Relaxed structures: Fd-3m Ge(100) on Pnma MgB4(101)

5 cells of Ge(100) on 2 of MgB4(101), with [031] along [010]; the film is strained by +2.8% and −2.1% in the plane and −0.2% along its normal. The learned potential PET-MAD placed the film on the substrate, for up to three pairs of terminations. DFT then relaxed up to 6 Å on each side of the interface, with the rest of the substrate held and the rest of the film rigid, and the same atoms of each slab alone.

The interface (B160Ge80H10Mg40), relaxed in r2SCAN+rVV10:
290
Lattice="8.7544 0 0 0 9.1951 0 0 0 60.48" pbc="T T F"
Mg 1.054 3.664 7.823
Mg 5.431 3.664 7.823
B 1.095 1.339 7.908
B 5.472 1.339 7.908
Mg 3.278 8.069 7.932
Mg 7.655 8.069 7.932
B 2.468 0.978 8.641
B 4.099 0.983 8.639
B 6.845 0.978 8.641
B 8.476 0.983 8.639
B 3.278 4.794 8.595
B 7.655 4.794 8.595
B 1.091 7.323 8.848
B 5.468 7.323 8.848
B 2.433 6.303 9.132
B 4.125 6.303 9.137
B 6.81 6.303 9.132
B 8.502 6.303 9.137
B 1.093 9.064 9.07
B 5.47 9.064 9.07
B 0.247 4.694 9.804
B 1.932 4.689 9.791
B 4.624 4.694 9.804
B 6.309 4.689 9.791
B 3.283 1.929 9.969
B 7.66 1.929 9.969
B 3.279 3.665 10.028
B 7.656 3.665 10.028
B 0.256 0.793 10.391
B 1.936 0.791 10.389
B 4.633 0.793 10.391
B 6.313 0.791 10.389
B 1.092 6.197 10.359
B 5.469 6.197 10.359
Mg 3.284 7.725 10.96
Mg 7.661 7.725 10.96
Mg 1.097 2.892 11.236
Mg 5.474 2.892 11.236
B 3.284 0.847 11.419
B 7.661 0.847 11.419
B 1.094 6.79 12.005
B 5.471 6.79 12.005
Mg 3.286 4.773 12.114
Mg 7.663 4.773 12.114
Mg 1.094 9.086 12.521
Mg 5.471 9.086 12.521
B 3.283 1.475 13.034
B 7.66 1.475 13.034
B 2.443 6.842 13.051
B 4.123 6.842 13.051
B 6.82 6.842 13.051
B 8.5 6.842 13.051
B 1.094 3.997 13.355
B 5.471 3.997 13.355
B 1.094 5.732 13.494
B 5.471 5.732 13.494
B 2.443 2.99 13.602
B 4.123 2.99 13.602
B 6.82 2.99 13.602
B 8.5 2.99 13.602
B 0.254 1.376 14.225
B 1.934 1.376 14.225
B 4.632 1.376 14.225
B 6.311 1.376 14.225
B 3.283 7.829 14.333
B 7.66 7.829 14.333
B 3.283 0.369 14.472
B 7.66 0.369 14.472
B 1.094 2.891 14.793
B 5.471 2.891 14.793
B 0.254 6.719 14.776
B 1.934 6.719 14.776
B 4.632 6.719 14.776
B 6.311 6.719 14.776
Mg 3.283 4.475 15.306
Mg 7.66 4.475 15.306
Mg 1.094 8.783 15.697
Mg 5.471 8.783 15.697
B 3.283 6.778 15.811
B 7.66 6.778 15.811
B 1.094 3.532 16.412
B 5.471 3.532 16.412
Mg 3.283 1.527 16.526
Mg 7.66 1.527 16.526
Mg 1.094 5.835 16.917
Mg 5.471 5.835 16.917
B 2.443 3.591 17.447
B 4.123 3.591 17.447
B 6.82 3.591 17.447
B 8.5 3.591 17.447
B 3.283 7.419 17.43
B 7.66 7.419 17.43
B 1.094 0.746 17.751
B 5.471 0.746 17.751
B 1.094 2.482 17.89
B 5.471 2.482 17.89
B 2.443 8.934 17.998
B 4.123 8.934 17.998
B 6.82 8.934 17.998
B 8.5 8.934 17.998
B 0.254 7.32 18.621
B 1.934 7.32 18.621
B 4.632 7.32 18.621
B 6.311 7.32 18.621
B 3.283 4.578 18.729
B 7.66 4.578 18.729
B 3.283 6.313 18.868
B 7.66 6.313 18.868
B 0.254 3.468 19.172
B 1.934 3.468 19.172
B 4.632 3.468 19.172
B 6.311 3.468 19.172
B 1.094 8.835 19.189
B 5.471 8.835 19.189
Mg 3.283 1.224 19.702
Mg 7.66 1.224 19.702
Mg 1.094 5.532 20.093
Mg 5.471 5.532 20.093
B 3.283 3.527 20.207
B 7.66 3.527 20.207
B 1.094 0.281 20.808
B 5.471 0.281 20.808
Mg 3.283 7.471 20.922
Mg 7.66 7.471 20.922
Mg 1.094 2.584 21.313
Mg 5.471 2.584 21.313
B 2.443 0.34 21.843
B 4.123 0.34 21.843
B 6.82 0.34 21.843
B 8.5 0.34 21.843
B 3.283 4.168 21.826
B 7.66 4.168 21.826
B 1.094 6.69 22.147
B 5.471 6.69 22.147
B 1.094 8.426 22.286
B 5.471 8.426 22.286
B 2.443 5.683 22.394
B 4.123 5.683 22.394
B 6.82 5.683 22.394
B 8.5 5.683 22.394
B 0.254 4.069 23.017
B 1.934 4.069 23.017
B 4.632 4.069 23.017
B 6.311 4.069 23.017
B 3.283 1.327 23.125
B 7.66 1.327 23.125
B 3.283 3.062 23.264
B 7.66 3.062 23.264
B 0.254 0.217 23.568
B 1.934 0.217 23.568
B 4.632 0.217 23.568
B 6.311 0.217 23.568
B 1.094 5.584 23.585
B 5.471 5.584 23.585
Mg 3.276 7.183 24.105
Mg 7.656 7.17 24.09
Mg 1.085 2.278 24.503
B 3.28 0.295 24.61
B 7.661 0.317 24.609
Mg 5.47 2.245 24.582
B 1.101 6.223 25.17
B 5.474 6.211 25.165
Mg 3.315 4.248 25.354
Mg 7.629 4.212 25.357
Mg 1.03 8.481 25.766
Mg 5.513 8.476 25.763
B 3.293 0.953 26.22
B 7.642 0.99 26.228
B 2.441 6.321 26.21
B 4.136 6.328 26.202
B 6.825 6.272 26.181
B 8.505 6.276 26.182
B 1.088 3.478 26.568
B 5.457 3.471 26.685
B 1.093 5.211 26.682
B 5.472 5.197 26.671
B 2.448 2.44 26.792
B 4.125 2.447 26.888
B 8.47 2.477 26.856
B 6.806 2.48 26.956
B 0.247 0.821 27.416
B 1.923 0.821 27.36
B 4.639 0.789 27.381
B 6.309 0.796 27.407
B 7.664 7.308 27.366
B 3.291 7.301 27.489
B 7.662 9.014 27.605
B 3.286 9.007 27.706
B 1.093 2.284 27.85
B 1.936 6.223 27.926
B 4.658 6.218 27.895
B 6.316 6.199 27.907
B 0.266 6.272 27.923
B 5.432 2.207 28.092
Mg 2.955 3.866 28.576
Mg 8.016 4.075 28.617
B 3.329 6.054 28.842
B 7.635 6.364 28.888
Mg 5.704 8.229 28.958
Mg 1.152 8.342 28.983
Ge 5.184 1.949 30.303
Ge 2.957 0.555 30.559
Ge 8.014 7.559 30.601
Ge 1.164 4.071 30.761
Ge 3.335 5.594 30.833
Ge 6.636 0.197 31.681
Ge 4.857 3.905 31.856
Ge 1.562 2.019 32.006
Ge 8.489 5.705 32.054
Ge 3.128 7.715 32.083
Ge 8.396 1.13 33.234
Ge 6.665 4.749 33.329
Ge 5.041 8.485 33.359
Ge 3.264 2.962 33.475
Ge 1.411 6.704 33.514
Ge 7.581 2.951 34.738
Ge 4.129 1.096 34.793
Ge 2.353 4.827 34.806
Ge 5.863 6.62 34.756
Ge 0.516 8.569 34.786
Ge 2.337 0.219 36.21
Ge 5.839 2.058 36.21
Ge 0.587 3.897 36.21
Ge 4.088 5.736 36.21
Ge 7.59 7.575 36.21
Ge 6.715 0.219 37.6
Ge 1.462 2.058 37.6
Ge 4.964 3.897 37.6
Ge 8.466 5.736 37.6
Ge 3.213 7.575 37.6
Ge 8.466 1.138 39.034
Ge 3.213 2.977 39.034
Ge 6.715 4.816 39.034
Ge 1.462 6.655 39.034
Ge 4.964 8.495 39.034
Ge 4.089 1.139 40.424
Ge 7.591 2.978 40.424
Ge 2.338 4.816 40.424
Ge 5.84 6.655 40.424
Ge 0.587 8.495 40.424
Ge 2.337 0.219 41.858
Ge 5.839 2.058 41.858
Ge 0.587 3.897 41.858
Ge 4.088 5.736 41.858
Ge 7.59 7.575 41.858
Ge 6.715 0.219 43.248
Ge 1.462 2.058 43.248
Ge 4.964 3.897 43.248
Ge 8.466 5.736 43.248
Ge 3.213 7.575 43.248
Ge 8.466 1.138 44.682
Ge 3.213 2.977 44.682
Ge 6.715 4.816 44.682
Ge 1.462 6.655 44.682
Ge 4.964 8.495 44.682
Ge 4.089 1.139 46.072
Ge 7.591 2.978 46.072
Ge 2.338 4.816 46.072
Ge 5.84 6.655 46.072
Ge 0.587 8.495 46.072
Ge 2.339 0.218 47.506
Ge 5.841 2.057 47.506
Ge 0.589 3.896 47.506
Ge 4.09 5.735 47.506
Ge 7.592 7.574 47.506
Ge 6.721 0.22 48.902
Ge 1.468 2.059 48.902
Ge 4.97 3.898 48.902
Ge 8.472 5.737 48.902
Ge 3.219 7.576 48.902
Ge 8.471 1.14 50.329
Ge 3.219 2.979 50.329
Ge 6.72 4.818 50.329
Ge 1.468 6.657 50.329
Ge 4.969 8.496 50.329
Ge 4.101 1.142 51.684
Ge 7.603 2.981 51.684
Ge 2.35 4.82 51.684
Ge 5.852 6.659 51.684
Ge 0.599 8.498 51.684
H 3.01 0.696 52.643
H 5.205 1.596 52.62
H 6.512 2.535 52.643
H 8.706 3.435 52.62
H 1.259 4.374 52.643
H 3.454 5.274 52.62
H 4.761 6.213 52.643
H 6.955 7.113 52.62
H 8.263 8.052 52.643
H 1.703 8.952 52.62

The strained slab of Fd-3m Ge(100) alone (Ge80H10), relaxed in r2SCAN+rVV10:
90
Lattice="8.7544 0 0 0 9.1951 0 0 0 35.84" pbc="T T F"
Ge 5.346 1.853 6.781
Ge 4.608 5.969 6.779
Ge 8.499 3.526 7.088
Ge 3.227 0.675 7.523
Ge 6.671 7.137 7.577
Ge 6.593 0.307 8.322
Ge 1.463 2.206 8.345
Ge 4.957 3.908 8.269
Ge 8.494 5.665 8.331
Ge 3.335 7.514 8.309
Ge 8.467 1.107 9.733
Ge 1.48 6.69 9.735
Ge 3.22 3.112 9.817
Ge 6.697 4.693 9.82
Ge 4.957 8.517 9.91
Ge 4.067 1.22 11.215
Ge 7.624 2.919 11.216
Ge 2.31 4.882 11.22
Ge 5.854 6.609 11.211
Ge 0.595 8.493 11.171
Ge 2.338 0.226 12.642
Ge 5.84 2.065 12.642
Ge 0.587 3.904 12.642
Ge 4.089 5.743 12.642
Ge 7.591 7.582 12.642
Ge 6.716 0.226 14.031
Ge 1.463 2.065 14.031
Ge 4.965 3.904 14.031
Ge 8.466 5.743 14.031
Ge 3.214 7.582 14.031
Ge 8.466 1.146 15.466
Ge 3.213 2.985 15.466
Ge 6.715 4.824 15.466
Ge 1.463 6.663 15.466
Ge 4.964 8.502 15.466
Ge 4.089 1.146 16.855
Ge 7.591 2.985 16.855
Ge 2.338 4.824 16.855
Ge 5.84 6.663 16.855
Ge 0.588 8.502 16.855
Ge 2.338 0.226 18.29
Ge 5.84 2.065 18.29
Ge 0.587 3.904 18.29
Ge 4.089 5.743 18.29
Ge 7.591 7.582 18.29
Ge 6.716 0.226 19.68
Ge 1.463 2.065 19.68
Ge 4.965 3.904 19.68
Ge 8.466 5.743 19.68
Ge 3.214 7.582 19.68
Ge 8.466 1.146 21.114
Ge 3.213 2.985 21.114
Ge 6.715 4.824 21.114
Ge 1.463 6.663 21.114
Ge 4.964 8.502 21.114
Ge 4.089 1.146 22.503
Ge 7.591 2.985 22.503
Ge 2.338 4.824 22.503
Ge 5.84 6.663 22.503
Ge 0.588 8.502 22.503
Ge 2.34 0.225 23.937
Ge 5.842 2.064 23.937
Ge 0.589 3.903 23.937
Ge 4.091 5.742 23.937
Ge 7.593 7.581 23.937
Ge 6.722 0.227 25.333
Ge 1.469 2.066 25.333
Ge 4.971 3.905 25.333
Ge 8.473 5.744 25.333
Ge 3.22 7.583 25.333
Ge 8.472 1.147 26.761
Ge 3.219 2.986 26.761
Ge 6.721 4.825 26.761
Ge 1.468 6.664 26.761
Ge 4.97 8.503 26.761
Ge 4.101 1.149 28.116
Ge 7.603 2.989 28.116
Ge 2.351 4.828 28.116
Ge 5.852 6.667 28.116
Ge 0.6 8.506 28.116
H 3.01 0.703 29.074
H 5.205 1.603 29.052
H 6.512 2.542 29.074
H 8.707 3.442 29.052
H 1.26 4.381 29.074
H 3.454 5.281 29.052
H 4.761 6.22 29.074
H 6.956 7.12 29.052
H 8.263 8.059 29.074
H 1.703 8.959 29.052
